Relaxed crystal structures

SnSeS (P21/m), relaxed in r2SCAN+rVV10:
{"group": "P2_1/m", "cell": {"a": 6.476, "b": 3.746, "c": 6.134, "beta": 90.58}, "sites": [["Sn", "2e", 0.2538, 0.25, -0.003], ["S", "2e", 0.5831, 0.25, 0.2366], ["Se", "2e", 0.9123, 0.25, 0.7408]]}
